Relaxed structures from a DFT study of these cases:
- tricarbonyl(2,3-dimethylbutadiene)ruthenium adsorbed on bare Mo(110)
- the reaction Ru(dmbd)(CO)3 → Ru(dmbd)(CO)2* + CO* (Ru(dmbd)(CO)3 = tricarbonyl(2,3-dimethylbutadiene)ruthenium) on bare Mo(110)
- the reaction Ru(dmbd)(CO)3 → Ru(CO)3* + dmbd* (Ru(dmbd)(CO)3 = tricarbonyl(2,3-dimethylbutadiene)ruthenium) on bare Mo(110)

They can include metastable forms and reference structures, such as a clean host or a free molecule. Learned potentials proposed many of the starting structures, and made any amorphous part.

A slab (C9H10Mo64O3Ru), relaxed in r2SCAN+rVV10 with the first 32 atoms held:
87
Lattice="10.8912 0 0 -3.6304 10.2683 0 0 0 27.5" pbc="T T F"
Mo 0.908 1.284 6
Mo 3.63 1.284 6
Mo 6.353 1.284 6
Mo 9.076 1.284 6
Mo 0 3.851 6
Mo 2.723 3.851 6
Mo 5.446 3.851 6
Mo 8.168 3.851 6
Mo -0.908 6.418 6
Mo 1.815 6.418 6
Mo 4.538 6.418 6
Mo 7.261 6.418 6
Mo -1.815 8.985 6
Mo 0.908 8.985 6
Mo 3.63 8.985 6
Mo 6.353 8.985 6
Mo 0 0 8.223
Mo 2.723 0 8.223
Mo 5.446 0 8.223
Mo 8.168 0 8.223
Mo -0.908 2.567 8.223
Mo 1.815 2.567 8.223
Mo 4.538 2.567 8.223
Mo 7.261 2.567 8.223
Mo -1.815 5.134 8.223
Mo 0.908 5.134 8.223
Mo 3.63 5.134 8.223
Mo 6.353 5.134 8.223
Mo -2.723 7.701 8.223
Mo 0 7.701 8.223
Mo 2.723 7.701 8.223
Mo 5.446 7.701 8.223
Mo 9.099 1.305 10.42
Mo -0.016 3.819 10.419
Mo 2.707 3.842 10.435
Mo 8.156 3.86 10.449
Mo 1.798 6.378 10.417
Mo 3.663 9.016 10.414
Mo 6.361 8.998 10.439
Mo 0.925 1.271 10.46
Mo 3.645 1.27 10.472
Mo 6.362 1.289 10.466
Mo 5.408 3.867 10.463
Mo -0.909 6.408 10.465
Mo 4.535 6.422 10.508
Mo 7.239 6.441 10.465
Mo -1.801 8.978 10.469
Mo 0.89 9 10.461
Mo -0.901 2.562 12.543
Mo 2.643 7.762 12.487
Mo 8.218 0.023 12.59
Mo 1.824 2.593 12.572
Mo 4.542 2.58 12.583
Mo 7.265 2.587 12.559
Mo 0.889 5.073 12.582
Mo 6.431 5.092 12.649
Mo 9.072 5.126 12.562
Mo 8.15 7.704 12.572
Mo -0.828 10.217 12.617
Mo 7.245 10.25 12.575
Mo 5.453 0.057 12.717
Mo -0.052 7.689 12.71
Mo 3.609 5.129 12.822
Mo 5.433 7.742 12.774
C 2.033 6.325 13.995
C 3.809 8.8 14.036
C 5.11 5.742 14.269
O 0.733 6.325 14.331
O 3.393 10.028 14.36
O 6.174 5.278 14.778
Ru 3.672 7.027 14.919
H 1.319 8.117 16.142
C 2.359 7.984 16.419
H 6.068 7.294 16.513
C 5.016 7.529 16.623
H 2.866 8.887 16.734
H 0.771 5.888 16.787
H 2.034 4.655 16.862
C 2.744 6.703 16.905
H 4.792 8.559 16.869
H 4.142 4.3 17.04
C 4.155 6.466 17.019
H 5.741 5.038 17.178
C 1.737 5.64 17.222
C 4.695 5.14 17.459
H 1.615 5.575 18.308
H 4.626 5.074 18.549

A slab (C9H10Mo64O3Ru), relaxed in r2SCAN+rVV10 with the first 32 atoms held:
87
Lattice="10.8912 0 0 -3.6304 10.2683 0 0 0 27.5" pbc="T T F"
Mo 0.908 1.284 6
Mo 3.63 1.284 6
Mo 6.353 1.284 6
Mo 9.076 1.284 6
Mo 0 3.851 6
Mo 2.723 3.851 6
Mo 5.446 3.851 6
Mo 8.168 3.851 6
Mo -0.908 6.418 6
Mo 1.815 6.418 6
Mo 4.538 6.418 6
Mo 7.261 6.418 6
Mo -1.815 8.985 6
Mo 0.908 8.985 6
Mo 3.63 8.985 6
Mo 6.353 8.985 6
Mo 0 0 8.223
Mo 2.723 0 8.223
Mo 5.446 0 8.223
Mo 8.168 0 8.223
Mo -0.908 2.567 8.223
Mo 1.815 2.567 8.223
Mo 4.538 2.567 8.223
Mo 7.261 2.567 8.223
Mo -1.815 5.134 8.223
Mo 0.908 5.134 8.223
Mo 3.63 5.134 8.223
Mo 6.353 5.134 8.223
Mo -2.723 7.701 8.223
Mo 0 7.701 8.223
Mo 2.723 7.701 8.223
Mo 5.446 7.701 8.223
Mo 3.612 1.243 10.413
Mo 5.477 3.88 10.417
Mo 8.171 3.868 10.434
Mo 7.286 6.443 10.419
Mo -1.828 8.955 10.42
Mo 0.898 8.972 10.439
Mo 6.34 8.993 10.449
Mo 0.905 1.273 10.466
Mo 6.349 1.284 10.508
Mo 9.048 1.314 10.464
Mo 0.017 3.842 10.472
Mo 2.702 3.862 10.461
Mo -0.89 6.405 10.46
Mo 1.826 6.406 10.469
Mo 4.546 6.422 10.465
Mo 3.601 8.998 10.465
Mo 4.454 2.622 12.487
Mo -2.716 7.696 12.543
Mo 9.973 2.559 12.583
Mo 0.982 5.076 12.617
Mo 9.054 5.117 12.573
Mo 6.405 5.172 12.582
Mo 0.013 7.722 12.575
Mo 2.713 7.717 12.572
Mo 5.452 7.707 12.563
Mo -0.913 10.213 12.589
Mo 7.242 10.258 12.559
Mo 1.764 2.54 12.716
Mo 3.624 5.187 12.71
Mo 4.605 10.207 12.65
Mo 7.259 2.588 12.824
Mo 1.771 10.267 12.772
C 3.861 1.18 14.032
C 5.607 3.677 13.996
C 7.192 0.979 14.273
O 5.171 4.901 14.333
O 2.566 1.158 14.361
O 7.974 0.121 14.78
Ru 5.49 1.896 14.917
H 3.692 3.758 16.147
C 4.153 2.815 16.419
H 2.374 9.795 16.497
C 5.442 0.446 16.611
H 3.461 2.041 16.726
H 4.392 0.323 16.846
H 5.645 4.988 16.771
C 5.488 2.86 16.912
H 7.209 4.178 16.925
C 6.166 1.6 17.022
H 8.218 2.297 17.048
H 8.021 0.55 17.205
C 6.166 4.155 17.24
C 7.592 1.512 17.472
H 6.142 4.307 18.324
H 7.625 1.612 18.562

A slab (C9H10Mo64O3Ru), relaxed in r2SCAN+rVV10 with the first 32 atoms held:
87
Lattice="10.8912 0 0 -3.6304 10.2683 0 0 0 27.5" pbc="T T F"
Mo 0.908 1.284 6
Mo 3.63 1.284 6
Mo 6.353 1.284 6
Mo 9.076 1.284 6
Mo 0 3.851 6
Mo 2.723 3.851 6
Mo 5.446 3.851 6
Mo 8.168 3.851 6
Mo -0.908 6.418 6
Mo 1.815 6.418 6
Mo 4.538 6.418 6
Mo 7.261 6.418 6
Mo -1.815 8.985 6
Mo 0.908 8.985 6
Mo 3.63 8.985 6
Mo 6.353 8.985 6
Mo 0 0 8.223
Mo 2.723 0 8.223
Mo 5.446 0 8.223
Mo 8.168 0 8.223
Mo -0.908 2.567 8.223
Mo 1.815 2.567 8.223
Mo 4.538 2.567 8.223
Mo 7.261 2.567 8.223
Mo -1.815 5.134 8.223
Mo 0.908 5.134 8.223
Mo 3.63 5.134 8.223
Mo 6.353 5.134 8.223
Mo -2.723 7.701 8.223
Mo 0 7.701 8.223
Mo 2.723 7.701 8.223
Mo 5.446 7.701 8.223
Mo 0.92 1.297 10.433
Mo 3.635 1.28 10.441
Mo 6.367 1.279 10.45
Mo 2.7 3.832 10.423
Mo 1.823 6.398 10.433
Mo 6.363 9.03 10.416
Mo 9.091 1.284 10.459
Mo -0.014 3.852 10.461
Mo 5.433 3.859 10.471
Mo 8.153 3.855 10.458
Mo -0.906 6.416 10.458
Mo 4.526 6.413 10.453
Mo 7.272 6.412 10.457
Mo -1.815 8.999 10.454
Mo 0.928 8.958 10.461
Mo 3.629 8.984 10.493
Mo 5.335 0.059 12.628
Mo 1.821 2.574 12.552
Mo 4.526 2.559 12.561
Mo 7.244 2.563 12.578
Mo 9.957 2.578 12.563
Mo 0.947 5.135 12.581
Mo 3.577 5.116 12.611
Mo 9.025 5.144 12.602
Mo -2.676 7.659 12.584
Mo 0.026 7.676 12.577
Mo 5.583 7.724 12.551
Mo -0.933 10.261 12.576
Mo 0.039 0.011 12.654
Mo 8.132 0.013 12.713
Mo 6.359 5.093 12.715
Mo 2.728 7.688 12.808
C 4.451 6.647 13.986
O 4.849 5.405 14.328
C 2.613 9.196 14.306
C 5.837 9.578 14.283
O 6.929 10.009 14.749
O 1.821 10.059 14.773
Ru 4.381 8.42 14.954
H 6.404 6.776 16.16
C 5.814 7.64 16.449
H 7.145 0.365 16.6
C 4.197 9.797 16.699
H 4.681 5.263 16.807
H 3.006 5.815 16.779
H 6.389 8.49 16.793
C 4.489 7.392 16.911
H 1.726 7.522 17.022
C 3.637 8.54 17.049
H 5.217 10.053 16.955
H 1.634 9.286 17.133
C 3.993 6.007 17.2
C 2.199 8.408 17.444
H 3.924 5.873 18.284
H 2.134 8.333 18.534

A slab (C9H10Mo64O3Ru), relaxed in r2SCAN+rVV10 with the first 32 atoms held:
87
Lattice="10.8912 0 0 -3.6304 10.2683 0 0 0 27.5" pbc="T T F"
Mo 0.908 1.284 6
Mo 3.63 1.284 6
Mo 6.353 1.284 6
Mo 9.076 1.284 6
Mo 0 3.851 6
Mo 2.723 3.851 6
Mo 5.446 3.851 6
Mo 8.168 3.851 6
Mo -0.908 6.418 6
Mo 1.815 6.418 6
Mo 4.538 6.418 6
Mo 7.261 6.418 6
Mo -1.815 8.985 6
Mo 0.908 8.985 6
Mo 3.63 8.985 6
Mo 6.353 8.985 6
Mo 0 0 8.223
Mo 2.723 0 8.223
Mo 5.446 0 8.223
Mo 8.168 0 8.223
Mo -0.908 2.567 8.223
Mo 1.815 2.567 8.223
Mo 4.538 2.567 8.223
Mo 7.261 2.567 8.223
Mo -1.815 5.134 8.223
Mo 0.908 5.134 8.223
Mo 3.63 5.134 8.223
Mo 6.353 5.134 8.223
Mo -2.723 7.701 8.223
Mo 0 7.701 8.223
Mo 2.723 7.701 8.223
Mo 5.446 7.701 8.223
Mo 9.084 1.299 10.433
Mo -0.01 3.823 10.423
Mo 2.7 3.849 10.433
Mo 8.163 3.854 10.442
Mo 7.252 6.43 10.45
Mo 3.67 9.008 10.416
Mo 0.914 1.271 10.462
Mo 3.629 1.285 10.458
Mo 6.367 1.288 10.454
Mo 5.413 3.862 10.463
Mo -0.895 6.409 10.47
Mo 1.815 6.404 10.453
Mo 4.538 6.415 10.493
Mo -1.806 8.971 10.457
Mo 0.899 8.994 10.456
Mo 6.349 9 10.46
Mo 5.391 0.03 12.584
Mo 7.263 2.54 12.576
Mo -0.903 2.572 12.553
Mo 1.803 2.604 12.581
Mo 4.506 2.583 12.578
Mo 6.446 5.049 12.631
Mo 0.907 5.077 12.612
Mo 9.072 5.12 12.562
Mo 8.171 7.684 12.576
Mo 2.698 7.838 12.551
Mo -3.611 10.247 12.564
Mo -0.882 10.223 12.601
Mo 8.164 0.039 12.655
Mo -0.042 7.692 12.715
Mo 5.469 7.667 12.712
Mo 3.613 5.136 12.807
C 2.058 6.414 13.988
C 5.075 5.529 14.306
O 0.754 6.373 14.328
C 4.367 8.693 14.284
O 6.149 5.066 14.774
O 4.414 9.866 14.75
Ru 3.754 6.936 14.955
H 1.535 8.309 16.16
C 2.544 8.035 16.45
H 6.126 6.841 16.604
C 5.112 7.212 16.702
H 1.729 4.79 16.755
H 0.666 6.195 16.825
H 3.16 8.855 16.793
C 2.743 6.702 16.91
H 3.762 4.134 17.033
C 4.106 6.272 17.05
H 5.02 8.26 16.958
H 5.461 4.618 17.125
C 1.598 5.778 17.197
C 4.452 4.869 17.445
H 1.507 5.648 18.281
H 4.412 4.788 18.537

A slab (C9H10Mo64O3Ru), relaxed in r2SCAN+rVV10 with the first 32 atoms held:
87
Lattice="10.8912 0 0 -3.6304 10.2683 0 0 0 27.5" pbc="T T F"
Mo 0.908 1.284 6
Mo 3.63 1.284 6
Mo 6.353 1.284 6
Mo 9.076 1.284 6
Mo 0 3.851 6
Mo 2.723 3.851 6
Mo 5.446 3.851 6
Mo 8.168 3.851 6
Mo -0.908 6.418 6
Mo 1.815 6.418 6
Mo 4.538 6.418 6
Mo 7.261 6.418 6
Mo -1.815 8.985 6
Mo 0.908 8.985 6
Mo 3.63 8.985 6
Mo 6.353 8.985 6
Mo 0 0 8.223
Mo 2.723 0 8.223
Mo 5.446 0 8.223
Mo 8.168 0 8.223
Mo -0.908 2.567 8.223
Mo 1.815 2.567 8.223
Mo 4.538 2.567 8.223
Mo 7.261 2.567 8.223
Mo -1.815 5.134 8.223
Mo 0.908 5.134 8.223
Mo 3.63 5.134 8.223
Mo 6.353 5.134 8.223
Mo -2.723 7.701 8.223
Mo 0 7.701 8.223
Mo 2.723 7.701 8.223
Mo 5.446 7.701 8.223
Mo 3.612 1.242 10.413
Mo 5.478 3.88 10.417
Mo 8.171 3.868 10.435
Mo 7.286 6.443 10.419
Mo -1.828 8.956 10.42
Mo 0.898 8.972 10.439
Mo 6.34 8.993 10.449
Mo 0.905 1.273 10.466
Mo 6.349 1.284 10.507
Mo 9.048 1.314 10.464
Mo 0.017 3.841 10.472
Mo 2.702 3.862 10.461
Mo -0.89 6.405 10.46
Mo 1.826 6.406 10.469
Mo 4.546 6.422 10.465
Mo 3.601 8.998 10.465
Mo 4.454 2.622 12.487
Mo -2.716 7.696 12.543
Mo 9.973 2.559 12.583
Mo 0.982 5.076 12.617
Mo 9.054 5.117 12.573
Mo 6.404 5.172 12.581
Mo 0.012 7.722 12.576
Mo 2.713 7.717 12.572
Mo 5.452 7.707 12.563
Mo -0.913 10.213 12.59
Mo 7.242 10.258 12.559
Mo 1.764 2.54 12.717
Mo 3.624 5.187 12.71
Mo 4.604 10.208 12.651
Mo 7.258 2.588 12.822
Mo 1.771 10.267 12.773
C 3.862 1.179 14.032
C 5.605 3.676 13.996
C 7.186 0.973 14.272
O 5.171 4.902 14.332
O 2.567 1.158 14.36
O 7.976 0.122 14.78
Ru 5.49 1.896 14.917
H 3.694 3.762 16.148
C 4.155 2.818 16.419
H 2.373 9.796 16.501
C 5.443 0.449 16.614
H 3.463 2.045 16.726
H 4.393 0.327 16.849
H 5.65 4.99 16.762
C 5.49 2.863 16.91
H 7.213 4.179 16.921
C 6.169 1.603 17.02
H 8.223 2.294 17.03
H 8.022 0.549 17.208
C 6.17 4.159 17.235
C 7.597 1.516 17.466
H 6.143 4.315 18.318
H 7.634 1.629 18.554

A slab (C9H10Mo64O3Ru), relaxed in r2SCAN+rVV10 with the first 32 atoms held:
87
Lattice="10.8912 0 0 -3.6304 10.2683 0 0 0 27.5" pbc="T T F"
Mo 0.908 1.284 6
Mo 3.63 1.284 6
Mo 6.353 1.284 6
Mo 9.076 1.284 6
Mo 0 3.851 6
Mo 2.723 3.851 6
Mo 5.446 3.851 6
Mo 8.168 3.851 6
Mo -0.908 6.418 6
Mo 1.815 6.418 6
Mo 4.538 6.418 6
Mo 7.261 6.418 6
Mo -1.815 8.985 6
Mo 0.908 8.985 6
Mo 3.63 8.985 6
Mo 6.353 8.985 6
Mo 0 0 8.223
Mo 2.723 0 8.223
Mo 5.446 0 8.223
Mo 8.168 0 8.223
Mo -0.908 2.567 8.223
Mo 1.815 2.567 8.223
Mo 4.538 2.567 8.223
Mo 7.261 2.567 8.223
Mo -1.815 5.134 8.223
Mo 0.908 5.134 8.223
Mo 3.63 5.134 8.223
Mo 6.353 5.134 8.223
Mo -2.723 7.701 8.223
Mo 0 7.701 8.223
Mo 2.723 7.701 8.223
Mo 5.446 7.701 8.223
Mo 3.628 1.266 10.434
Mo 6.322 1.254 10.417
Mo 8.187 3.892 10.414
Mo -0.895 6.447 10.42
Mo 1.829 6.409 10.449
Mo 7.27 6.43 10.439
Mo 0.883 8.959 10.419
Mo 0.891 1.292 10.472
Mo 9.096 1.272 10.461
Mo 2.751 3.82 10.463
Mo 5.45 3.849 10.508
Mo 0.002 3.861 10.466
Mo 4.567 6.404 10.465
Mo -1.833 8.997 10.46
Mo 3.622 8.981 10.465
Mo 6.342 8.996 10.469
Mo 7.345 2.511 12.487
Mo -0.007 7.706 12.543
Mo 2.745 0.016 12.572
Mo 10.816 0.058 12.617
Mo 1.826 2.575 12.582
Mo 0.926 5.144 12.56
Mo -1.809 5.188 12.59
Mo 3.564 5.194 12.65
Mo 2.717 7.695 12.563
Mo 5.455 7.686 12.572
Mo 8.156 7.681 12.575
Mo 1.763 10.23 12.581
Mo -0.855 2.595 12.715
Mo 4.544 10.215 12.71
Mo 4.54 2.546 12.822
Mo 6.397 5.135 12.774
C 6.193 1.457 13.995
C 7.934 3.957 14.035
O 6.627 0.232 14.331
C 4.613 4.161 14.271
O 9.23 3.975 14.36
O 3.823 5.012 14.78
Ru 6.308 3.236 14.918
H 8.109 1.373 16.142
C 7.644 2.314 16.417
H 5.78 5.595 16.509
C 6.346 4.677 16.62
H 8.333 3.088 16.729
H 6.157 0.134 16.752
H 4.591 0.938 16.913
C 6.308 2.261 16.907
H 7.394 4.803 16.859
H 3.574 2.817 17.022
C 5.624 3.518 17.02
C 5.634 0.961 17.227
H 3.766 4.562 17.21
C 4.195 3.596 17.464
H 5.661 0.803 18.31
H 4.155 3.477 18.551

A slab (C9H10Mo64O3Ru), relaxed in r2SCAN+rVV10 with the first 32 atoms held:
87
Lattice="10.8912 0 0 -3.6304 10.2683 0 0 0 27.5" pbc="T T F"
Mo 0.908 1.284 6
Mo 3.63 1.284 6
Mo 6.353 1.284 6
Mo 9.076 1.284 6
Mo 0 3.851 6
Mo 2.723 3.851 6
Mo 5.446 3.851 6
Mo 8.168 3.851 6
Mo -0.908 6.418 6
Mo 1.815 6.418 6
Mo 4.538 6.418 6
Mo 7.261 6.418 6
Mo -1.815 8.985 6
Mo 0.908 8.985 6
Mo 3.63 8.985 6
Mo 6.353 8.985 6
Mo 0 0 8.223
Mo 2.723 0 8.223
Mo 5.446 0 8.223
Mo 8.168 0 8.223
Mo -0.908 2.567 8.223
Mo 1.815 2.567 8.223
Mo 4.538 2.567 8.223
Mo 7.261 2.567 8.223
Mo -1.815 5.134 8.223
Mo 0.908 5.134 8.223
Mo 3.63 5.134 8.223
Mo 6.353 5.134 8.223
Mo -2.723 7.701 8.223
Mo 0 7.701 8.223
Mo 2.723 7.701 8.223
Mo 5.446 7.701 8.223
Mo 0.913 1.302 10.446
Mo 3.638 1.308 10.421
Mo 2.738 3.868 10.445
Mo 7.259 6.395 10.424
Mo 6.333 8.936 10.411
Mo 3.634 8.992 10.437
Mo 6.364 1.281 10.457
Mo 9.095 1.285 10.463
Mo 0.008 3.836 10.488
Mo 5.454 3.849 10.45
Mo 8.197 3.832 10.474
Mo -0.911 6.426 10.464
Mo 1.799 6.418 10.451
Mo 4.509 6.42 10.485
Mo -1.831 8.987 10.454
Mo 0.905 8.984 10.481
Mo 5.409 0.017 12.598
Mo 1.849 2.551 12.634
Mo 4.543 2.552 12.571
Mo 7.29 2.56 12.592
Mo -1.811 5.135 12.61
Mo 3.676 5.085 12.611
Mo 6.39 5.105 12.555
Mo 0.908 5.22 12.564
Mo 5.489 7.644 12.581
Mo 8.177 7.658 12.613
Mo 7.172 10.2 12.558
Mo 4.52 10.251 12.587
Mo 2.797 0.074 12.653
Mo -0.865 2.595 12.717
Mo -0.042 7.767 12.665
Mo 2.729 7.702 12.77
C 0.904 0.979 14.031
O 0.661 2.237 14.409
C 1.327 6.861 14.497
C 3.016 9.301 14.478
Ru -1.988 9.358 14.61
H 0.867 5.865 14.707
H 3.79 10.078 14.69
H 4.223 5.151 14.792
C 2.758 6.811 14.863
H 5.613 7.163 14.854
C 3.563 7.979 14.864
H 0.728 7.606 15.041
H 2.102 9.631 15.003
C -1.944 7.483 15.068
H 2.588 4.719 15.394
C 3.33 5.515 15.369
C 4.97 7.895 15.398
H 5.474 8.859 15.385
O -1.876 6.518 15.724
C -0.837 9.93 16.014
H 3.74 5.631 16.377
H 4.975 7.519 16.427
O -0.043 10.25 16.783

A slab (C9H10Mo64O3Ru), relaxed in r2SCAN+rVV10 with the first 32 atoms held:
87
Lattice="10.8912 0 0 -3.6304 10.2683 0 0 0 27.5" pbc="T T F"
Mo 0.908 1.284 6
Mo 3.63 1.284 6
Mo 6.353 1.284 6
Mo 9.076 1.284 6
Mo 0 3.851 6
Mo 2.723 3.851 6
Mo 5.446 3.851 6
Mo 8.168 3.851 6
Mo -0.908 6.418 6
Mo 1.815 6.418 6
Mo 4.538 6.418 6
Mo 7.261 6.418 6
Mo -1.815 8.985 6
Mo 0.908 8.985 6
Mo 3.63 8.985 6
Mo 6.353 8.985 6
Mo 0 0 8.223
Mo 2.723 0 8.223
Mo 5.446 0 8.223
Mo 8.168 0 8.223
Mo -0.908 2.567 8.223
Mo 1.815 2.567 8.223
Mo 4.538 2.567 8.223
Mo 7.261 2.567 8.223
Mo -1.815 5.134 8.223
Mo 0.908 5.134 8.223
Mo 3.63 5.134 8.223
Mo 6.353 5.134 8.223
Mo -2.723 7.701 8.223
Mo 0 7.701 8.223
Mo 2.723 7.701 8.223
Mo 5.446 7.701 8.223
Mo 3.643 1.314 10.424
Mo 2.738 3.865 10.445
Mo 1.802 6.414 10.447
Mo 7.262 6.368 10.408
Mo -1.821 9.005 10.43
Mo 3.634 8.996 10.434
Mo 6.322 8.952 10.394
Mo 0.915 1.307 10.452
Mo 6.365 1.28 10.463
Mo 9.099 1.289 10.469
Mo 5.453 3.842 10.452
Mo 8.194 3.823 10.467
Mo -0.018 3.855 10.53
Mo -0.913 6.422 10.469
Mo 4.509 6.421 10.477
Mo 0.91 8.986 10.48
Mo 6.395 5.089 12.537
Mo 8.08 7.656 12.504
Mo 5.423 0.02 12.597
Mo 4.544 2.549 12.574
Mo 7.311 2.578 12.597
Mo 3.677 5.089 12.611
Mo 0.953 5.205 12.557
Mo 5.476 7.65 12.582
Mo 4.526 10.249 12.589
Mo 7.189 10.199 12.56
Mo 2.797 0.066 12.668
Mo 1.853 2.531 12.658
Mo -0.869 2.602 12.737
Mo -0.014 7.781 12.66
Mo -1.8 5.199 12.834
Mo 2.732 7.697 12.767
C 1.013 0.88 14.029
C -1.734 7.081 14.26
O 0.71 2.125 14.433
C 1.369 6.845 14.496
Ru -1.903 9.135 14.497
C 3.03 9.291 14.48
H 0.909 5.848 14.692
H 3.799 10.073 14.691
H 4.253 5.125 14.763
H 5.651 7.164 14.832
O -1.541 5.977 14.856
C 2.796 6.797 14.857
C 3.594 7.971 14.852
H 0.764 7.578 15.045
H 2.117 9.607 15.014
H 2.631 4.714 15.419
C 3.378 5.503 15.359
C 5.004 7.896 15.376
H 5.503 8.863 15.363
C -0.877 9.379 16.076
H 3.821 5.632 16.351
H 5.017 7.518 16.404
O -0.157 9.53 16.965

A slab (C9H10Mo64O3Ru), relaxed in r2SCAN+rVV10 with the first 32 atoms held:
87
Lattice="10.8912 0 0 -3.6304 10.2683 0 0 0 27.5" pbc="T T F"
Mo 0.908 1.284 6
Mo 3.63 1.284 6
Mo 6.353 1.284 6
Mo 9.076 1.284 6
Mo 0 3.851 6
Mo 2.723 3.851 6
Mo 5.446 3.851 6
Mo 8.168 3.851 6
Mo -0.908 6.418 6
Mo 1.815 6.418 6
Mo 4.538 6.418 6
Mo 7.261 6.418 6
Mo -1.815 8.985 6
Mo 0.908 8.985 6
Mo 3.63 8.985 6
Mo 6.353 8.985 6
Mo 0 0 8.223
Mo 2.723 0 8.223
Mo 5.446 0 8.223
Mo 8.168 0 8.223
Mo -0.908 2.567 8.223
Mo 1.815 2.567 8.223
Mo 4.538 2.567 8.223
Mo 7.261 2.567 8.223
Mo -1.815 5.134 8.223
Mo 0.908 5.134 8.223
Mo 3.63 5.134 8.223
Mo 6.353 5.134 8.223
Mo -2.723 7.701 8.223
Mo 0 7.701 8.223
Mo 2.723 7.701 8.223
Mo 5.446 7.701 8.223
Mo 3.621 1.246 10.421
Mo 9.094 1.317 10.422
Mo -0.01 3.824 10.421
Mo 2.718 3.824 10.444
Mo 1.79 6.379 10.409
Mo 3.66 9.027 10.408
Mo 6.366 9.005 10.435
Mo 0.922 1.269 10.452
Mo 6.346 1.292 10.489
Mo 5.439 3.872 10.469
Mo 8.146 3.868 10.484
Mo -0.907 6.406 10.487
Mo 4.537 6.419 10.484
Mo 7.237 6.439 10.465
Mo -1.798 8.969 10.469
Mo 0.901 8.986 10.464
Mo 9.047 5.132 12.544
Mo 2.698 7.708 12.467
Mo -0.001 0.003 12.571
Mo 8.229 0.026 12.6
Mo -0.856 2.568 12.562
Mo 1.794 2.578 12.579
Mo 7.377 2.622 12.628
Mo 0.943 5.099 12.629
Mo 8.166 7.703 12.586
Mo -0.834 10.222 12.592
Mo 5.447 0.003 12.69
Mo 4.537 2.567 12.653
Mo 3.58 5.08 12.691
Mo 6.265 5.185 12.73
Mo -0.037 7.677 12.711
Mo 5.502 7.741 12.707
C 5.692 3.364 14.01
C 2.141 6.287 14.02
C 3.924 8.72 13.986
O 3.367 9.887 14.338
O 0.855 6.364 14.384
O 6.745 3.836 14.539
Ru 3.919 6.878 14.748
H 6.579 6.679 16.033
C 5.571 7.011 16.254
H 1.881 7.974 16.376
H 4.497 3.867 16.523
C 2.934 7.736 16.48
H 5.493 8.044 16.572
H 2.4 4.411 16.7
C 4.651 6.025 16.71
H 6.136 4.479 16.764
C 3.272 6.391 16.807
H 3.553 8.564 16.804
H 1.237 5.734 16.853
C 5.092 4.629 17.027
C 2.22 5.383 17.161
H 4.984 4.467 18.105
H 2.204 5.238 18.247
